Relaxed structures from a DFT study of one Ru atom on free-standing pristine monolayer GaSe

They can include metastable forms and reference structures, such as a clean host or a free molecule. Learned potentials proposed many of the starting structures, and made any amorphous part.

A slab (Ga32RuSe32), relaxed in r2SCAN+rVV10:
65
Lattice="15.0029 0 0 -7.5014 12.9929 0 0 0 19" pbc="T T F"
Se 1.987 1.018 6.817
Se 13.011 1.017 6.814
Se -0.001 4.462 6.817
Se 5.616 1.089 7.127
Se 9.383 1.089 7.128
Se 3.735 4.323 7.147
Se 7.5 4.34 7.065
Se 11.266 4.323 7.148
Se -1.878 7.569 7.127
Se 1.875 7.569 7.127
Se 5.632 7.575 7.065
Se 9.368 7.575 7.065
Se -3.762 10.832 7.127
Se -0.002 10.828 7.06
Se 3.759 10.832 7.128
Se 7.5 10.845 7.147
Ga -0.003 2.165 7.56
Ga 7.499 2.194 8.249
Ga -3.776 8.649 8.249
Ga 3.773 8.648 8.249
Ga 3.689 2.132 8.254
Ga 11.311 2.131 8.253
Ga -1.817 5.379 8.254
Ga 1.815 5.379 8.254
Ga 5.64 5.423 8.253
Ga 9.36 5.423 8.253
Ga 7.5 8.645 8.253
Ga -0.002 8.684 8.258
Ga -1.858 11.9 8.258
Ga 1.855 11.899 8.259
Ga -5.628 11.98 8.254
Ga 5.625 11.98 8.253
Ga -0.005 2.165 9.926
Ga 3.687 2.106 10.721
Ga 11.314 2.105 10.721
Ga 7.5 2.189 10.662
Ga -1.793 5.39 10.721
Ga 1.79 5.39 10.721
Ga 5.63 5.417 10.683
Ga 9.37 5.417 10.683
Ga -3.772 8.651 10.662
Ga -0.002 8.687 10.686
Ga 3.77 8.651 10.662
Ga 7.5 8.656 10.683
Ga -1.856 11.898 10.686
Ga 1.853 11.898 10.686
Ga -5.606 11.995 10.721
Ga 5.604 11.996 10.721
Se 5.651 1.089 11.804
Se 9.349 1.089 11.803
Se 3.727 4.319 11.786
Se 11.273 4.318 11.786
Se -1.895 7.6 11.804
Se 1.893 7.599 11.804
Se 9.373 7.578 11.85
Se -3.744 10.802 11.804
Se 3.742 10.802 11.803
Se 7.5 10.854 11.786
Se 7.5 4.335 11.85
Se 5.627 7.578 11.85
Se -0.002 10.828 11.876
Ru -0.001 2.166 12.124
Se 2.126 0.938 12.184
Se 12.874 0.938 12.186
Se -0.001 4.622 12.185

A slab (Ga32RuSe32), relaxed in r2SCAN+rVV10:
65
Lattice="15.0029 0 0 -7.5014 12.9929 0 0 0 19" pbc="T T F"
Se 1.931 1.116 6.316
Se 13.127 1.116 6.315
Se 0.027 4.395 6.318
Se -3.683 10.821 6.318
Se 3.737 10.821 6.318
Se 7.529 10.812 6.315
Se 5.65 1.111 6.427
Se 9.407 1.111 6.427
Se 3.787 4.339 6.427
Se 7.529 4.348 6.428
Se 11.271 4.339 6.427
Se -1.852 7.594 6.381
Se 1.906 7.594 6.381
Se 5.665 7.593 6.427
Se 9.392 7.593 6.427
Se 0.027 10.848 6.382
Ga 0.027 2.205 7.423
Ga -5.58 11.916 7.423
Ga 5.634 11.916 7.423
Ga -1.839 5.431 7.538
Ga 1.893 5.431 7.538
Ga -3.718 8.687 7.538
Ga 0.027 8.679 7.533
Ga 3.773 8.687 7.538
Ga -1.852 11.919 7.538
Ga 1.907 11.919 7.538
Ga 3.756 2.17 7.589
Ga 7.529 2.184 7.587
Ga 11.301 2.17 7.589
Ga 5.655 5.43 7.587
Ga 9.402 5.43 7.587
Ga 7.529 8.704 7.589
Ga 0.027 2.218 9.851
Ga -5.568 11.909 9.851
Ga 5.623 11.909 9.851
Ga 3.75 2.166 10.047
Ga 7.529 2.184 10.017
Ga 11.308 2.166 10.047
Ga -1.842 5.432 9.972
Ga 1.896 5.432 9.972
Ga 5.655 5.43 10.017
Ga 9.403 5.43 10.017
Ga -3.719 8.684 9.972
Ga 0.027 8.679 9.965
Ga 3.774 8.684 9.972
Ga 7.529 8.713 10.047
Ga -1.85 11.921 9.972
Ga 1.905 11.921 9.972
Se 1.761 1.018 11.105
Se 13.297 1.018 11.106
Se 0.027 4.329 11.115
Se -1.846 7.598 11.128
Se 1.9 7.598 11.128
Se 0.027 10.842 11.128
Se -3.74 10.854 11.114
Se 3.794 10.854 11.114
Se 7.529 11.008 11.107
Se 5.651 1.082 11.162
Se 9.407 1.082 11.162
Se 7.529 4.348 11.182
Se 3.761 4.354 11.162
Se 11.296 4.354 11.161
Se 5.64 7.607 11.161
Se 9.418 7.607 11.161
Ru 0.028 0.018 12.685

A slab (Ga32RuSe32), relaxed in r2SCAN+rVV10:
65
Lattice="15.0029 0 0 -7.5014 12.9929 0 0 0 19" pbc="T T F"
Se 1.844 1.122 6.621
Se 13.155 1.122 6.62
Se -3.741 10.82 6.62
Se -0.002 10.829 6.649
Se 3.738 10.82 6.62
Se 5.618 1.085 6.668
Se 9.381 1.085 6.668
Se 3.75 4.34 6.681
Se 7.5 4.326 6.664
Se 11.249 4.34 6.681
Se -0.001 4.367 6.7
Se -1.89 7.597 6.661
Se 1.887 7.597 6.661
Se 7.5 10.801 6.697
Se 5.676 7.601 6.797
Se 9.323 7.601 6.797
Ga -0.002 2.195 7.847
Ga 3.722 2.155 7.798
Ga 7.5 2.164 7.825
Ga 11.278 2.155 7.798
Ga -1.891 5.449 7.839
Ga 1.888 5.449 7.839
Ga -3.75 8.684 7.843
Ga -0.002 8.668 7.819
Ga 3.747 8.684 7.843
Ga -5.601 11.939 7.754
Ga -1.881 11.9 7.809
Ga 1.878 11.9 7.809
Ga 5.598 11.939 7.753
Ga 5.636 5.389 7.857
Ga 9.364 5.389 7.857
Ga 7.5 8.728 8.034
Ga 3.712 2.102 10.235
Ga 11.288 2.102 10.235
Ga -5.736 11.926 10.172
Ga -1.9 11.881 10.239
Ga 1.897 11.881 10.239
Ga 5.732 11.926 10.172
Ga 7.5 2.143 10.258
Ga -0.002 2.33 10.289
Ga 5.612 5.33 10.278
Ga 9.388 5.33 10.278
Ga -1.903 5.48 10.267
Ga 1.9 5.48 10.267
Ga -3.763 8.696 10.27
Ga -0.002 8.672 10.255
Ga 3.76 8.696 10.271
Ga 7.5 8.632 10.518
Se 5.603 1.054 11.396
Se 9.397 1.054 11.396
Se 3.713 4.263 11.415
Se 11.287 4.263 11.415
Se -0.002 4.495 11.422
Se 9.46 7.465 11.45
Se -1.891 7.637 11.433
Se 1.888 7.637 11.433
Se -0.002 10.836 11.399
Se -3.821 10.881 11.381
Se 3.818 10.881 11.381
Se 7.5 4.281 11.451
Se 5.54 7.465 11.45
Se 1.762 1.262 11.595
Se 13.237 1.262 11.595
Ru 7.5 12.357 11.687
Se 7.5 10.216 12.38

A slab (Ga32RuSe32), relaxed in r2SCAN+rVV10:
65
Lattice="15.0029 0 0 -7.5014 12.9929 0 0 0 19" pbc="T T F"
Se 7.499 4.332 6.915
Se 1.858 1.074 6.978
Se 5.617 1.079 6.963
Se 9.382 1.08 6.964
Se 13.141 1.076 6.974
Se -0.002 4.332 6.972
Se 3.742 4.327 6.963
Se 11.257 4.327 6.964
Se -1.877 7.58 6.964
Se 1.873 7.58 6.964
Se 5.625 7.588 6.964
Se 9.374 7.588 6.964
Se -3.752 10.828 6.973
Se -0.002 10.828 6.964
Se 3.747 10.827 6.968
Se 7.5 10.846 6.976
Ga -0.003 2.177 8.146
Ga 3.735 2.158 8.108
Ga 7.499 2.179 8.098
Ga 11.265 2.158 8.109
Ga -1.875 5.418 8.13
Ga 1.872 5.418 8.129
Ga 5.636 5.407 8.098
Ga 9.363 5.408 8.098
Ga -3.748 8.661 8.13
Ga -0.002 8.663 8.126
Ga 3.745 8.662 8.128
Ga 7.5 8.679 8.109
Ga -5.618 11.904 8.147
Ga -1.874 11.908 8.13
Ga 1.871 11.907 8.128
Ga 5.613 11.905 8.141
Ga 3.76 2.172 10.539
Ga 7.499 2.178 10.525
Ga 11.241 2.172 10.54
Ga 5.635 5.408 10.525
Ga 9.364 5.408 10.525
Ga 7.5 8.651 10.541
Ga -0.004 2.102 10.588
Ga -1.872 5.407 10.56
Ga 1.869 5.407 10.559
Ga -3.756 8.67 10.56
Ga -0.001 8.663 10.559
Ga 3.753 8.671 10.559
Ga -5.683 11.94 10.59
Ga -1.885 11.91 10.56
Ga 1.883 11.91 10.559
Ga 5.678 11.944 10.584
Se 5.645 1.095 11.69
Se 9.354 1.095 11.689
Se -0.001 4.303 11.707
Se 3.769 4.344 11.69
Se 7.5 4.331 11.696
Se 11.229 4.345 11.689
Se -1.878 7.579 11.713
Se 1.876 7.58 11.713
Se 5.623 7.556 11.69
Se 9.376 7.555 11.69
Se -3.775 10.842 11.707
Se 0 10.83 11.713
Se 3.776 10.843 11.706
Ru 7.492 12.991 11.925
Se 2.112 1.218 12.074
Se 12.885 1.228 12.085
Se 7.509 10.549 12.082

A slab (Ga32RuSe32), relaxed in r2SCAN+rVV10:
65
Lattice="15.0029 0 0 -7.5014 12.9929 0 0 0 19" pbc="T T F"
Se 2.066 1.223 6.641
Se 7.475 10.59 6.642
Se 5.66 1.101 7.149
Se 9.402 1.071 7.098
Se 7.537 4.31 7.092
Se 11.275 4.314 7.098
Se 9.378 7.539 7.148
Se -1.898 7.615 7.115
Se 1.86 7.588 7.076
Se -0.043 10.829 7.114
Se 3.786 4.327 7.169
Se 0.023 4.35 7.226
Se 5.646 7.548 7.167
Se 3.746 10.797 7.226
Se 13.176 1.054 7.267
Se -3.969 10.953 7.359
Ga -6.113 12.191 8.006
Ga 0.304 2.095 8.08
Ga 5.839 11.682 8.08
Ga 3.708 2.107 8.249
Ga 7.529 8.725 8.248
Ga 7.546 2.168 8.282
Ga 11.247 2.167 8.289
Ga -1.914 5.446 8.289
Ga 5.684 5.38 8.291
Ga 9.397 5.373 8.282
Ga 1.933 5.465 8.29
Ga 3.735 8.585 8.29
Ga -3.794 8.689 8.294
Ga -0.007 8.665 8.277
Ga -1.92 11.934 8.294
Ga 1.827 11.926 8.288
Ru 14.687 0.182 9.499
Ga 3.707 2.107 10.749
Ga 7.546 2.168 10.713
Ga 11.248 2.167 10.707
Ga -1.913 5.446 10.708
Ga 5.684 5.38 10.704
Ga 9.397 5.373 10.713
Ga 1.933 5.465 10.707
Ga 3.736 8.586 10.707
Ga -3.794 8.689 10.702
Ga -0.007 8.665 10.719
Ga 7.529 8.725 10.748
Ga -1.92 11.934 10.702
Ga 1.828 11.926 10.708
Ga 0.305 2.094 10.919
Ga 5.84 11.683 10.918
Ga -6.113 12.192 10.993
Se -3.969 10.953 11.638
Se 13.176 1.055 11.731
Se 5.661 1.101 11.847
Se 3.787 4.328 11.827
Se 0.024 4.35 11.772
Se 5.646 7.548 11.829
Se 9.378 7.539 11.847
Se 3.746 10.797 11.771
Se 9.403 1.071 11.898
Se 7.537 4.311 11.903
Se 11.275 4.314 11.898
Se -1.898 7.615 11.881
Se 1.861 7.588 11.92
Se -0.043 10.829 11.881
Se 2.067 1.224 12.359
Se 7.475 10.589 12.355

A slab (Ga32RuSe32, net moment 2 μB), relaxed in r2SCAN+rVV10:
65
Lattice="15.0029 0 0 -7.5014 12.9929 0 0 0 19" pbc="T T F"
Se 1.873 1.083 6.834
Se 5.639 1.091 7.122
Se 9.375 1.086 7.131
Se 13.111 1.091 7.123
Se -0.016 4.341 7.122
Se 3.764 4.341 7.121
Se 7.506 4.334 7.12
Se 11.245 4.335 7.121
Se -1.879 7.578 7.131
Se 1.874 7.571 7.137
Se 5.627 7.579 7.131
Se 9.375 7.573 7.121
Se -3.75 10.811 7.121
Se -0.008 10.832 7.138
Se 3.758 10.832 7.138
Se 7.501 10.812 7.122
Ga 0.045 2.14 8.191
Ga 3.702 2.139 8.19
Ga -5.625 11.965 8.191
Ga 7.504 2.176 8.288
Ga 11.245 2.176 8.288
Ga -1.888 5.413 8.288
Ga 1.875 5.392 8.288
Ga 5.636 5.413 8.287
Ga 9.375 5.414 8.285
Ga -3.759 8.653 8.287
Ga -0.001 8.662 8.287
Ga 3.749 8.662 8.288
Ga 7.506 8.654 8.288
Ga -1.895 11.922 8.289
Ga 1.875 11.911 8.288
Ga 5.645 11.921 8.289
Ru 1.874 1.084 9.5
Ga 7.504 2.176 10.716
Ga 11.246 2.176 10.717
Ga -1.888 5.413 10.716
Ga 1.874 5.391 10.714
Ga 5.636 5.412 10.715
Ga 9.375 5.414 10.718
Ga -3.759 8.653 10.716
Ga -0.001 8.661 10.716
Ga 3.749 8.661 10.717
Ga 7.506 8.653 10.716
Ga -1.897 11.921 10.715
Ga 1.874 11.91 10.717
Ga 5.644 11.921 10.716
Ga 0.044 2.138 10.811
Ga 3.703 2.138 10.811
Ga -5.63 11.965 10.812
Se 5.639 1.09 11.881
Se 9.375 1.086 11.873
Se 13.111 1.09 11.882
Se -0.016 4.34 11.88
Se 3.763 4.339 11.88
Se 7.505 4.335 11.883
Se 11.245 4.335 11.883
Se -1.88 7.579 11.872
Se 1.874 7.569 11.867
Se 5.627 7.578 11.872
Se 9.375 7.573 11.883
Se -3.753 10.812 11.881
Se -0.01 10.831 11.866
Se 3.757 10.831 11.867
Se 7.498 10.811 11.883
Se 1.874 1.084 12.166

A slab (Ga32RuSe32), relaxed in r2SCAN+rVV10:
65
Lattice="15.0029 0 0 -7.5014 12.9929 0 0 0 19" pbc="T T F"
Se 13.131 1.217 6.815
Se 3.642 10.766 6.817
Se 7.618 10.765 6.815
Se 1.863 1.077 7.144
Se 5.629 1.095 7.062
Se 9.394 1.076 7.146
Se 0.005 4.325 7.125
Se 3.762 4.329 7.062
Se 7.497 4.33 7.062
Se 11.254 4.323 7.124
Se -1.873 7.582 7.056
Se 1.888 7.588 7.125
Se 5.628 7.599 7.146
Se 9.37 7.587 7.124
Se -3.755 10.837 7.125
Se 0.013 10.836 7.125
Ga 5.631 11.914 7.562
Ga -0.056 2.134 8.25
Ga 1.904 5.404 8.246
Ga 9.356 5.403 8.246
Ga -1.871 11.941 8.246
Ga 11.314 2.134 8.251
Ga 3.768 2.177 8.25
Ga 7.489 2.178 8.251
Ga -1.873 5.439 8.256
Ga 5.63 5.399 8.251
Ga -3.729 8.654 8.256
Ga -0.017 8.653 8.256
Ga 3.754 8.736 8.253
Ga 7.504 8.733 8.25
Ga -5.683 11.879 8.25
Ga 1.94 11.878 8.253
Ga 5.631 11.914 9.93
Ga -0.081 2.145 10.717
Ga 11.338 2.144 10.718
Ga 3.758 2.171 10.68
Ga 7.498 2.172 10.681
Ga -1.873 5.441 10.684
Ga 1.9 5.406 10.66
Ga 5.629 5.409 10.681
Ga 9.36 5.405 10.659
Ga -3.727 8.652 10.684
Ga -0.021 8.651 10.684
Ga 7.525 8.749 10.717
Ga 3.731 8.751 10.72
Ga -5.686 11.853 10.717
Ga -1.871 11.937 10.66
Ga 1.941 11.851 10.72
Se 1.855 1.073 11.784
Se 5.629 1.089 11.848
Se 9.401 1.072 11.783
Se 3.757 4.332 11.848
Se 7.503 4.333 11.848
Se 0.022 4.354 11.8
Se 11.236 4.353 11.801
Se 1.869 7.556 11.802
Se 5.628 7.607 11.783
Se 9.387 7.556 11.801
Se -3.721 10.837 11.8
Se -0.024 10.835 11.802
Se -1.874 7.581 11.874
Ru 5.628 11.912 12.128
Se 13.13 1.377 12.181
Se 3.501 10.684 12.185
Se 7.757 10.685 12.181

A slab (Ga32RuSe32, net moment 2 μB), relaxed in r2SCAN+rVV10:
65
Lattice="15.0029 0 0 -7.5014 12.9929 0 0 0 19" pbc="T T F"
Se 12.928 1.227 6.643
Se 7.52 10.593 6.642
Se 5.591 1.074 7.099
Se 3.718 4.317 7.099
Se 7.457 4.313 7.093
Se -1.869 7.591 7.078
Se 1.889 7.618 7.116
Se 0.034 10.832 7.116
Se 9.333 1.104 7.151
Se 11.207 4.331 7.17
Se -0.033 4.353 7.228
Se 5.616 7.543 7.151
Se 9.348 7.552 7.17
Se -3.755 10.8 7.227
Se 1.816 1.058 7.268
Se 3.96 10.956 7.359
Ga 6.105 12.193 8.006
Ga -0.313 2.098 8.083
Ga -5.848 11.685 8.081
Ga 11.286 2.111 8.25
Ga 3.746 2.171 8.29
Ga 7.447 2.171 8.284
Ga 1.905 5.45 8.29
Ga 5.597 5.376 8.283
Ga 9.31 5.383 8.293
Ga -1.943 5.468 8.292
Ga -3.744 8.589 8.292
Ga -0.002 8.668 8.278
Ga 3.785 8.692 8.295
Ga 7.464 8.73 8.25
Ga -1.837 11.93 8.29
Ga 1.912 11.936 8.295
Ru 0.306 0.184 9.5
Ga 11.286 2.111 10.749
Ga 3.745 2.171 10.708
Ga 7.447 2.171 10.715
Ga 5.597 5.376 10.715
Ga 9.31 5.383 10.706
Ga -1.943 5.468 10.708
Ga 1.905 5.45 10.709
Ga -3.744 8.589 10.708
Ga -0.003 8.668 10.72
Ga 3.785 8.692 10.703
Ga 7.464 8.731 10.75
Ga -1.837 11.929 10.709
Ga 1.912 11.936 10.704
Ga -0.313 2.098 10.918
Ga -5.849 11.685 10.918
Ga 6.104 12.193 10.994
Se 3.959 10.956 11.641
Se 1.817 1.058 11.731
Se 9.333 1.104 11.848
Se 11.206 4.332 11.83
Se -0.032 4.353 11.772
Se 5.615 7.543 11.848
Se 9.348 7.552 11.829
Se -3.755 10.801 11.772
Se 5.591 1.074 11.899
Se 3.719 4.317 11.9
Se 7.457 4.313 11.905
Se -1.869 7.591 11.922
Se 1.889 7.619 11.883
Se 0.033 10.832 11.882
Se 12.927 1.228 12.357
Se 7.52 10.593 12.358
